Relaxed point defects in Cu2Al2Te3Se (C2)

Each is one defect in a periodic cell, named by the atoms that it adds and removes. Nearby atoms may have rearranged, and its site needn't be the most stable one. Unless it was free, the lattice is the bulk crystal's, which may come from another functional.

Cu in place of one Te atom (Al12Cu13Se6Te17, charge -4, atomic moments summing to 0.5 μB), loosely relaxed in r2SCAN+rVV10:
48
Lattice="3.9101 -8.8521 5.2942 3.9101 8.8521 5.2942 -5.2566 0 10.5848" pbc="T T T"
Te 1.291 4.341 3.941
Te 1.381 -1.724 4.069
Cu -0.613 -0.136 4.538
Te 3.886 1.318 5.302
Te 3.907 7.464 5.314
Cu 2.438 -3.599 5.821
Cu 2.786 -6.236 5.868
Cu 2.023 2.962 5.993
Al 4.512 -4.676 6.465
Te 0.048 1.383 6.539
Al 4.529 5.776 7.244
Al 4.387 -0.271 7.397
Se 2.477 -1.703 7.842
Se 2.626 4.373 7.907
Se 2.555 -7.467 8.014
Al 0.725 5.729 8.528
Al 0.687 -6.151 8.57
Al 0.727 -0.188 8.555
Te 5.203 1.437 9.128
Te -1.39 -1.547 9.305
Te -1.339 4.352 9.289
Cu 3.237 -2.957 9.8
Cu -3.256 0.157 9.843
Cu 3.218 2.878 9.803
Te 1.273 -4.514 10.582
Te 1.239 1.407 10.61
Te 1.262 7.3 10.597
Cu -0.705 -2.975 11.335
Cu 5.785 0.204 11.296
Cu -0.728 2.911 11.379
Te 3.904 -1.535 11.845
Te -2.788 1.521 11.948
Te 3.904 4.301 11.873
Al 1.844 -6.117 12.62
Al 1.801 -0.193 12.633
Al 1.822 5.699 12.63
Se -0.064 -7.341 13.26
Se -0.03 -1.631 13.288
Se -0.088 4.364 13.284
Al -1.944 -0.138 13.738
Al -1.953 5.823 13.936
Al -1.395 -5.159 14.558
Te 2.472 1.373 14.636
Cu 0.184 -3.337 15.231
Cu 0.525 2.968 15.208
Cu 3.256 0.041 16.724
Te 1.277 -1.591 17.133
Te 1.289 4.297 17.266
